Relaxed structures: R-3m NaErS2(0001) on I-42d CuInS2(101)

8 cells of NaErS2(0001) on 3 of CuInS2(101), with [1-100] along [11-1]; the film is strained by +0.0% and −3.7% in the plane and +1.6% along its normal. The learned potential PET-MAD placed the film on the substrate, for up to three pairs of terminations. DFT then relaxed up to 6 Å on each side of the interface, with the rest of the substrate held and the rest of the film rigid, and the same atoms of each slab alone.

The interface (30 Cu, 24 Er, 30 In, 24 Na and 108 S atoms), relaxed in r2SCAN+rVV10:
216
Lattice="-2.7485 6.1944 0 -13.7427 -6.1944 0 0 0 60.48" pbc="T T F"
S -12.39 -0.529 7.713
S -6.893 -0.529 7.713
S -1.396 -0.528 7.713
S -14.881 -2.906 8.914
S -9.383 -2.906 8.914
S -6.635 3.288 8.914
In -13.353 1.217 8.997
In -7.856 1.217 8.997
In -2.358 1.217 8.997
In -10.977 -1.175 9.578
In -5.48 -1.175 9.578
In -2.731 5.019 9.578
S -12.477 -5.368 10.495
S -9.729 0.827 10.495
S -4.232 0.827 10.495
Cu -13.845 -3.522 10.853
Cu -8.348 -3.522 10.853
Cu -5.6 2.672 10.853
S -12.506 -1.733 11.497
S -7.009 -1.733 11.497
S -4.26 4.461 11.497
Cu -13.725 0.115 12.099
Cu -8.227 0.115 12.099
Cu -2.73 0.115 12.099
S -9.634 -4.272 12.609
S -6.885 1.922 12.609
S -1.388 1.922 12.609
In -10.994 -2.343 13.357
In -5.497 -2.343 13.357
In -2.749 3.852 13.357
S -14.957 -0.489 13.973
S -9.46 -0.489 13.973
S -3.963 -0.489 13.973
In -13.743 -4.83 14.589
In -10.994 1.364 14.589
In -5.497 1.364 14.589
S -12.368 -2.906 15.347
S -6.871 -2.906 15.347
S -4.123 3.289 15.347
Cu -13.743 -1.123 15.82
Cu -8.246 -1.123 15.82
Cu -2.748 -1.123 15.82
S -12.528 0.73 16.436
S -7.031 0.73 16.436
S -1.534 0.73 16.436
Cu -10.994 -3.611 17.052
Cu -8.246 2.584 17.052
Cu -2.749 2.584 17.052
S -15.117 -1.828 17.525
S -9.62 -1.828 17.525
S -4.123 -1.828 17.525
In -13.743 -6.098 18.283
In -10.994 0.097 18.283
In -5.497 0.096 18.283
S -12.209 -4.244 18.899
S -9.46 1.95 18.899
S -3.963 1.95 18.899
In -13.743 -2.391 19.515
In -8.246 -2.391 19.515
In -5.497 3.803 19.515
S -12.368 -0.467 20.274
S -6.871 -0.467 20.274
S -1.374 -0.467 20.274
Cu -10.994 -4.878 20.746
Cu -8.246 1.316 20.746
Cu -2.749 1.316 20.746
S -9.78 -3.025 21.362
S -7.031 3.17 21.362
S -1.534 3.17 21.362
Cu -10.994 -1.171 21.978
Cu -5.497 -1.171 21.978
Cu -2.749 5.023 21.978
S -15.117 0.611 22.451
S -9.62 0.611 22.451
S -4.123 0.611 22.451
In -13.743 -3.659 23.21
In -8.246 -3.659 23.21
In -5.497 2.536 23.21
S -12.209 -1.805 23.825
S -6.712 -1.805 23.825
S -3.963 4.389 23.825
In -13.743 0.048 24.441
In -8.246 0.048 24.441
In -2.749 0.048 24.441
S -9.62 -4.222 25.2
S -6.871 1.973 25.2
S -1.374 1.973 25.2
Cu -10.994 -2.439 25.673
Cu -5.497 -2.439 25.673
Cu -2.749 3.755 25.673
S -15.277 -0.586 26.289
S -9.78 -0.586 26.289
S -4.282 -0.586 26.289
Cu -13.726 -4.91 26.897
Cu -10.975 1.29 26.895
Cu -5.51 1.253 26.897
S -4.151 3.052 27.335
S -12.323 -3.159 27.407
S -9.605 3.066 27.401
In -2.787 -1.257 28.147
In -13.712 -1.232 28.103
In -8.259 -1.231 28.142
S -1.264 0.646 28.716
S -12.22 0.666 28.744
S -6.791 0.697 28.722
In -2.837 2.492 29.351
In -11.063 -3.737 29.511
In -8.392 2.471 29.519
S -15.214 -1.706 30.08
S -4.252 -1.684 30.14
S -9.686 -1.706 30.183
Cu -5.167 0.394 30.171
Cu -13.467 -5.754 30.284
Cu -10.664 0.487 30.303
Cu -13.767 -3.095 30.851
Cu -8.257 -3.027 31.106
Cu -5.502 3.371 31.15
S -4.034 1.847 31.392
S -12.255 -4.422 31.551
S -9.468 1.786 31.623
Na -9.16 -0.622 33.393
Na -12.562 -2.197 33.469
Na -5.686 0.831 33.462
Na -2.268 2.418 33.468
S -13.816 -4.063 34.913
S -10.361 -2.51 34.879
S -6.955 -0.986 34.87
S -13.471 -0.193 34.924
S -3.495 0.56 34.928
S -10.047 1.349 34.947
S -6.593 2.893 34.88
S -3.163 4.452 34.926
Er -11.614 -4.36 36.402
Er -8.184 -2.812 36.413
Er -4.745 -1.276 36.396
Er -1.308 0.279 36.424
Er -7.851 1.089 36.435
Er -4.416 2.635 36.443
Er -14.729 -2.002 36.455
Er -11.292 -0.459 36.456
S -12.521 -2.314 37.965
S -9.084 -0.76 37.962
S -15.621 0.045 37.97
S -5.658 0.778 37.951
S -12.195 1.591 37.965
S -2.221 2.338 37.97
S -8.752 3.131 37.955
S -5.327 4.673 37.964
Na -13.78 -4.12 39.756
Na -10.344 -2.571 39.756
Na -6.909 -1.023 39.756
Na -13.436 -0.249 39.756
Na -3.473 0.526 39.756
Na -10.001 1.3 39.756
Na -6.565 2.849 39.756
Na -3.129 4.397 39.756
S -11.614 -4.364 41.552
S -8.178 -2.815 41.552
S -14.706 -2.041 41.552
S -4.742 -1.266 41.552
S -11.27 -0.492 41.552
S -1.306 0.282 41.552
S -7.834 1.056 41.552
S -4.399 2.605 41.552
Er -12.521 -2.313 43.081
Er -9.085 -0.765 43.081
Er -15.613 0.01 43.081
Er -5.65 0.784 43.081
Er -12.178 1.558 43.081
Er -2.214 2.332 43.081
Er -8.742 3.107 43.081
Er -5.306 4.655 43.081
S -13.77 -4.135 44.61
S -10.335 -2.586 44.61
S -6.899 -1.038 44.61
S -13.427 -0.263 44.61
S -3.463 0.511 44.61
S -9.991 1.285 44.61
S -6.556 2.834 44.61
S -3.12 4.382 44.61
Na -11.604 -4.378 46.406
Na -8.168 -2.83 46.406
Na -14.696 -2.055 46.406
Na -4.733 -1.281 46.406
Na -11.26 -0.507 46.406
Na -1.297 0.268 46.406
Na -7.825 1.042 46.406
Na -4.389 2.59 46.406
S -12.522 -2.304 48.201
S -9.086 -0.755 48.201
S -15.597 -0.02 48.195
S -5.651 0.794 48.201
S -12.161 1.529 48.195
S -2.215 2.342 48.201
S -8.726 3.077 48.195
S -5.29 4.626 48.195
Er -13.753 -4.163 49.729
Er -10.317 -2.615 49.729
Er -6.881 -1.066 49.729
Er -3.446 0.482 49.729
Er -13.427 -0.255 49.786
Er -9.991 1.294 49.786
Er -6.555 2.842 49.786
Er -3.12 4.391 49.786
S -11.574 -4.421 51.299
S -8.138 -2.873 51.299
S -14.665 -2.105 51.342
S -4.703 -1.324 51.299
S -11.23 -0.557 51.342
S -1.267 0.225 51.299
S -7.794 0.992 51.342
S -4.358 2.541 51.342
Na -12.46 -2.413 52.731
Na -9.025 -0.864 52.731
Na -5.589 0.684 52.731
Na -2.154 2.233 52.731

The strained slab of R-3m NaErS2(0001) alone (24 Er, 24 Na and 48 S atoms), relaxed in r2SCAN+rVV10:
96
Lattice="-2.7485 6.1944 0 -13.7427 -6.1944 0 0 0 33.6" pbc="T T F"
Na -12.585 -2.209 7.208
Na -9.15 -0.66 7.208
Na -5.714 0.888 7.208
Na -2.279 2.437 7.208
S -13.814 -4.07 8.594
S -10.379 -2.522 8.594
S -6.943 -0.973 8.594
S -13.474 -0.197 8.636
S -3.507 0.576 8.595
S -10.038 1.352 8.636
S -6.603 2.9 8.636
S -3.167 4.449 8.637
Er -11.618 -4.366 10.121
Er -8.183 -2.817 10.121
Er -4.747 -1.269 10.121
Er -1.311 0.28 10.121
Er -14.73 -2.002 10.169
Er -11.294 -0.453 10.169
Er -7.859 1.095 10.169
Er -4.423 2.644 10.169
S -12.525 -2.315 11.671
S -9.09 -0.766 11.671
S -15.633 0.043 11.672
S -5.654 0.782 11.671
S -12.197 1.592 11.672
S -2.218 2.331 11.671
S -8.761 3.14 11.672
S -5.326 4.689 11.672
Na -13.785 -4.117 13.473
Na -10.349 -2.568 13.473
Na -6.914 -1.019 13.473
Na -13.441 -0.245 13.473
Na -3.478 0.529 13.473
Na -10.006 1.303 13.473
Na -6.57 2.852 13.473
Na -3.134 4.401 13.473
S -11.619 -4.36 15.269
S -8.183 -2.812 15.269
S -14.711 -2.037 15.269
S -4.747 -1.263 15.269
S -11.275 -0.489 15.269
S -1.312 0.286 15.269
S -7.839 1.06 15.269
S -4.404 2.609 15.269
Er -12.526 -2.31 16.799
Er -9.091 -0.761 16.799
Er -15.618 0.013 16.799
Er -5.655 0.787 16.799
Er -12.183 1.562 16.799
Er -2.219 2.336 16.799
Er -8.747 3.11 16.799
Er -5.311 4.659 16.799
S -13.775 -4.131 18.327
S -10.34 -2.583 18.327
S -6.904 -1.034 18.327
S -13.432 -0.26 18.327
S -3.469 0.515 18.327
S -9.996 1.289 18.327
S -6.561 2.837 18.327
S -3.125 4.386 18.327
Na -11.609 -4.375 20.123
Na -8.173 -2.826 20.123
Na -14.701 -2.052 20.123
Na -4.738 -1.277 20.123
Na -11.265 -0.503 20.123
Na -1.302 0.271 20.123
Na -7.83 1.045 20.123
Na -4.394 2.594 20.123
S -12.527 -2.3 21.918
S -9.091 -0.751 21.918
S -15.602 -0.016 21.912
S -5.656 0.797 21.918
S -12.166 1.532 21.912
S -2.22 2.346 21.918
S -8.731 3.081 21.912
S -5.295 4.63 21.912
Er -13.758 -4.16 23.446
Er -10.322 -2.611 23.446
Er -6.886 -1.062 23.446
Er -3.451 0.486 23.446
Er -13.432 -0.251 23.503
Er -9.996 1.297 23.503
Er -6.561 2.846 23.503
Er -3.125 4.394 23.503
S -11.579 -4.418 25.016
S -8.143 -2.869 25.016
S -4.708 -1.32 25.016
S -1.272 0.228 25.016
S -14.671 -2.102 25.059
S -11.235 -0.553 25.059
S -7.799 0.995 25.059
S -4.364 2.544 25.059
Na -12.466 -2.409 26.448
Na -9.03 -0.861 26.448
Na -5.594 0.688 26.448
Na -2.159 2.236 26.448

The interface (30 Cu, 24 Er, 30 In, 24 Na and 108 S atoms), relaxed in r2SCAN+rVV10:
216
Lattice="-2.7485 6.1944 0 -13.7427 -6.1944 0 0 0 60.48" pbc="T T F"
S -12.278 -4.136 7.749
S -9.529 2.058 7.749
S -4.032 2.058 7.749
Cu -13.749 -5.532 8.386
Cu -11 0.662 8.386
Cu -5.503 0.662 8.386
Cu -13.433 -2.775 9.037
Cu -7.936 -2.775 9.037
Cu -5.187 3.42 9.037
S -12.501 -0.626 9.216
S -7.004 -0.626 9.216
S -1.507 -0.626 9.216
In -11.098 -4.754 9.797
In -8.35 1.441 9.797
In -2.853 1.441 9.797
S -15.016 -2.957 10.581
S -9.519 -2.957 10.581
S -6.77 3.237 10.581
In -10.993 -1.04 11.165
In -5.496 -1.04 11.165
In -2.747 5.154 11.165
S -12.349 -5.336 11.904
S -9.6 0.859 11.904
S -4.103 0.859 11.904
Cu -13.73 -3.565 12.387
Cu -8.233 -3.566 12.387
Cu -5.484 2.629 12.387
S -12.528 -1.709 12.999
S -7.031 -1.709 12.999
S -4.282 4.486 12.999
Cu -13.743 0.145 13.615
Cu -8.246 0.145 13.615
Cu -2.749 0.145 13.615
S -9.62 -4.267 14.088
S -6.871 1.927 14.088
S -1.374 1.927 14.088
In -10.994 -2.343 14.846
In -5.497 -2.343 14.846
In -2.749 3.852 14.846
S -14.957 -0.489 15.462
S -9.46 -0.489 15.462
S -3.963 -0.489 15.462
In -13.743 -4.83 16.078
In -10.994 1.364 16.078
In -5.497 1.364 16.078
S -12.368 -2.906 16.837
S -6.871 -2.906 16.837
S -4.123 3.289 16.837
Cu -13.743 -1.123 17.309
Cu -8.246 -1.123 17.309
Cu -2.748 -1.123 17.309
S -12.528 0.73 17.925
S -7.031 0.73 17.925
S -1.534 0.73 17.925
Cu -10.994 -3.611 18.541
Cu -8.246 2.584 18.541
Cu -2.749 2.584 18.541
S -15.117 -1.828 19.014
S -9.62 -1.828 19.014
S -4.123 -1.828 19.014
In -13.743 -6.098 19.773
In -10.994 0.097 19.773
In -5.497 0.096 19.773
S -12.209 -4.244 20.388
S -9.46 1.95 20.388
S -3.963 1.95 20.388
In -13.743 -2.391 21.004
In -8.246 -2.391 21.004
In -5.497 3.803 21.004
S -12.368 -0.467 21.763
S -6.871 -0.467 21.763
S -1.374 -0.467 21.763
Cu -10.994 -4.878 22.236
Cu -8.246 1.316 22.236
Cu -2.749 1.316 22.236
S -9.78 -3.025 22.852
S -7.031 3.17 22.852
S -1.534 3.17 22.852
Cu -10.994 -1.171 23.467
Cu -5.497 -1.171 23.467
Cu -2.749 5.023 23.467
S -15.117 0.611 23.94
S -9.62 0.611 23.94
S -4.123 0.611 23.94
In -13.743 -3.659 24.699
In -8.246 -3.659 24.699
In -5.497 2.536 24.699
S -12.209 -1.805 25.315
S -6.712 -1.805 25.315
S -3.963 4.389 25.315
In -13.743 0.048 25.93
In -8.246 0.048 25.93
In -2.749 0.048 25.93
S -9.613 -4.229 26.71
S -6.866 1.969 26.708
S -1.399 1.976 26.688
Cu -11.001 -2.432 27.209
Cu -5.518 -2.44 27.183
Cu -2.743 3.787 27.174
S -9.719 -0.606 27.815
S -4.293 -0.568 27.752
S -15.285 -0.544 27.804
Cu -13.873 -4.99 28.463
Cu -11.06 1.173 28.46
Cu -5.561 1.257 28.475
S -12.594 -3.071 28.755
S -4.161 3.081 28.838
S -9.64 2.973 28.861
In -2.682 -1.06 29.567
In -8.14 -1.184 29.698
In -13.811 -1.085 29.769
In -10.649 -3.418 30.125
In -7.692 2.506 30.259
S -6.469 0.45 30.423
S -12.206 0.686 30.39
S -1.195 0.69 30.437
In -2.506 2.764 30.638
S -9.704 -1.702 31.489
S -6.677 4.284 31.479
S -15.012 -1.745 31.787
Na -12.629 -5.212 33.36
Na -9.073 -3.646 33.409
Na -2.257 -0.509 33.377
Na -5.776 -1.876 33.464
S -11.341 -3.311 34.836
S -7.922 -1.728 34.909
S -14.423 -0.949 34.933
S -4.457 -0.141 34.9
S -10.984 0.582 34.924
S -1.043 1.364 34.861
S -7.581 2.172 34.87
S -4.106 3.693 34.887
Er -13.527 -2.995 36.373
Er -10.111 -1.446 36.386
Er -6.674 0.137 36.383
Er -13.169 0.857 36.432
Er -3.224 1.675 36.398
Er -9.739 2.407 36.437
Er -6.309 3.964 36.406
Er -2.871 5.503 36.432
S -12.629 -5.032 37.942
S -5.753 -1.923 37.936
S -12.278 -1.201 37.942
S -2.32 -0.388 37.942
S -8.841 0.357 37.945
S -5.408 1.926 37.937
S -1.956 3.461 37.943
S -9.197 -3.487 37.951
Na -11.373 -3.223 39.735
Na -7.937 -1.674 39.735
Na -14.465 -0.9 39.735
Na -4.502 -0.125 39.735
Na -11.029 0.649 39.735
Na -1.066 1.423 39.735
Na -7.594 2.198 39.735
Na -4.158 3.746 39.735
S -13.539 -2.979 41.531
S -10.104 -1.43 41.531
S -6.668 0.118 41.531
S -13.196 0.892 41.531
S -3.232 1.667 41.531
S -9.76 2.441 41.531
S -6.324 3.99 41.531
S -2.889 5.538 41.531
Er -12.632 -5.029 43.06
Er -9.196 -3.481 43.06
Er -5.76 -1.932 43.06
Er -12.288 -1.158 43.06
Er -2.325 -0.384 43.06
Er -8.852 0.391 43.06
Er -5.417 1.939 43.06
Er -1.981 3.488 43.06
S -11.382 -3.208 44.589
S -7.947 -1.659 44.589
S -14.474 -0.885 44.589
S -4.511 -0.111 44.589
S -11.039 0.664 44.589
S -1.075 1.438 44.589
S -7.603 2.212 44.589
S -4.167 3.761 44.589
Na -13.549 -2.964 46.385
Na -10.113 -1.416 46.385
Na -6.678 0.133 46.385
Na -13.205 0.907 46.385
Na -3.242 1.681 46.385
Na -9.77 2.456 46.385
Na -6.334 4.004 46.385
Na -2.898 5.553 46.385
S -12.631 -5.039 48.18
S -9.195 -3.49 48.18
S -5.76 -1.942 48.18
S -12.304 -1.128 48.174
S -2.324 -0.393 48.18
S -8.869 0.42 48.174
S -5.433 1.969 48.174
S -1.997 3.517 48.174
Er -11.4 -3.179 49.708
Er -7.965 -1.631 49.708
Er -4.529 -0.082 49.708
Er -1.093 1.467 49.708
Er -14.475 -0.893 49.765
Er -11.039 0.655 49.765
Er -7.603 2.204 49.765
Er -4.168 3.753 49.765
S -13.579 -2.921 51.278
S -10.143 -1.373 51.278
S -6.707 0.176 51.278
S -13.236 0.957 51.321
S -3.272 1.724 51.278
S -9.8 2.506 51.321
S -6.364 4.054 51.321
S -2.929 5.603 51.321
Na -12.692 -4.93 52.71
Na -9.257 -3.381 52.71
Na -5.821 -1.833 52.71
Na -2.385 -0.284 52.71
